Relaxed point defects in Ba10CuB5N12 (P42/mnm)

Each is one defect in a periodic cell, named by the atoms that it adds and removes. Nearby atoms may have rearranged, and its site needn't be the most stable one. Unless it was free, the lattice is the bulk crystal's, which may come from another functional.

One Ba vacancy (B20Ba39Cu4N48, net moment 2 μB), relaxed in r2SCAN:
111
Lattice="0 11.7048 -8.1347 11.7048 11.7048 -16.2694 0 -23.4096 0" pbc="T T T"
Ba 11.636 8.81 -22.442
Ba 11.666 20.505 -22.424
B 11.694 -0.011 -20.334
N 10.743 0.935 -20.329
Ba 8.892 2.804 -20.335
N 10.736 4.901 -20.349
B 11.687 5.861 -20.324
B 11.694 11.694 -20.339
N 10.743 12.64 -20.344
Ba 8.892 14.508 -20.339
N 10.736 16.606 -20.325
B 11.687 17.566 -20.349
N 8.736 -2.968 -19.007
N 8.757 8.757 -18.97
Ba 8.736 5.752 -18.369
Ba 8.754 17.475 -18.359
Ba 11.636 -2.895 -18.231
Ba 8.81 -0.068 -18.231
Ba 11.666 8.8 -18.249
Ba 8.8 11.666 -18.249
N 8.826 2.895 -17.616
N 8.776 14.597 -17.617
B 11.665 -5.795 -16.269
N 6.796 -4.909 -16.269
N 10.691 -4.862 -16.269
Ba 8.661 -3.044 -16.269
N 10.435 -1.27 -16.269
N 6.843 -1.014 -16.269
B 5.91 -0.04 -16.269
Cu 11.702 -0.003 -16.269
B 8.826 2.894 -16.269
B 11.695 5.858 -16.269
N 6.782 6.782 -16.269
N 10.744 6.82 -16.269
Ba 8.651 8.651 -16.269
N 10.48 10.48 -16.269
N 6.82 10.744 -16.269
B 5.858 11.695 -16.269
B 8.782 14.597 -16.269
N 8.776 -8.813 -14.921
N 8.826 2.895 -14.922
Ba 8.81 -0.068 -14.308
Ba 5.746 2.967 -14.317
Ba 8.8 11.666 -14.29
Ba 8.754 -5.935 -14.18
Ba 5.77 -2.951 -14.18
Ba 8.736 5.752 -14.169
Ba 5.752 8.736 -14.169
Ba 5.91 -8.762 -14.135
N 8.757 8.757 -13.568
N 8.736 -2.968 -13.531
N 6.82 -10.772 -12.238
B 2.966 -8.738 -12.232
N 7.104 -7.106 -12.188
Cu 5.855 -5.85 -12.192
N 4.599 -4.601 -12.188
B 8.746 -2.959 -12.185
N 4.901 -0.969 -12.214
B 5.861 -0.018 -12.19
N 6.82 0.933 -12.166
B 2.966 2.966 -12.172
N 7.104 4.599 -12.216
Cu 5.855 5.855 -12.212
N 4.599 7.104 -12.216
B 8.746 8.746 -12.219
N 4.901 10.736 -12.19
B 5.861 11.687 -12.214
N 2.971 -8.734 -10.888
N 2.961 2.961 -10.825
Ba 5.91 2.943 -10.269
Ba 2.943 5.91 -10.269
Ba 5.752 -2.968 -10.235
Ba 5.77 8.754 -10.224
Ba 5.746 -8.738 -10.087
Ba 2.967 -5.959 -10.087
Ba 2.871 0.069 -10.102
Ba 2.988 -11.429 -10.022
N 2.895 -2.879 -9.482
N 2.892 8.776 -9.483
Cu 0.022 -11.683 -8.135
N 4.979 -10.774 -8.135
N 1.263 -10.442 -8.135
N 4.879 -6.826 -8.135
N 0.931 -6.726 -8.135
B 5.828 -5.877 -8.135
B 2.894 -2.879 -8.135
N 4.898 0.941 -8.135
N 1.267 1.267 -8.135
Ba 3.042 3.042 -8.135
N 0.941 4.898 -8.135
N 4.9 4.9 -8.135
B 5.848 5.848 -8.135
B 2.892 8.782 -8.135
N 2.892 -14.634 -6.787
N 2.895 -2.879 -6.788
Ba 2.988 -11.429 -6.248
Ba 0.276 -8.717 -6.248
Ba 2.967 -5.959 -6.182
Ba 2.871 0.069 -6.167
Ba 0.069 2.871 -6.167
Ba 2.943 -17.5 -6.001
N 2.971 -8.734 -5.381
N 2.961 2.961 -5.444
N 0.933 -16.59 -4.104
Ba 2.804 -14.517 -4.065
N 0.935 -12.667 -4.06
Ba 2.804 -2.812 -4.069
N 0.935 -0.962 -4.075
N 0.933 -4.885 -4.031
Ba 0.069 -8.834 -1.968
Ba 0.276 -20.421 -1.887
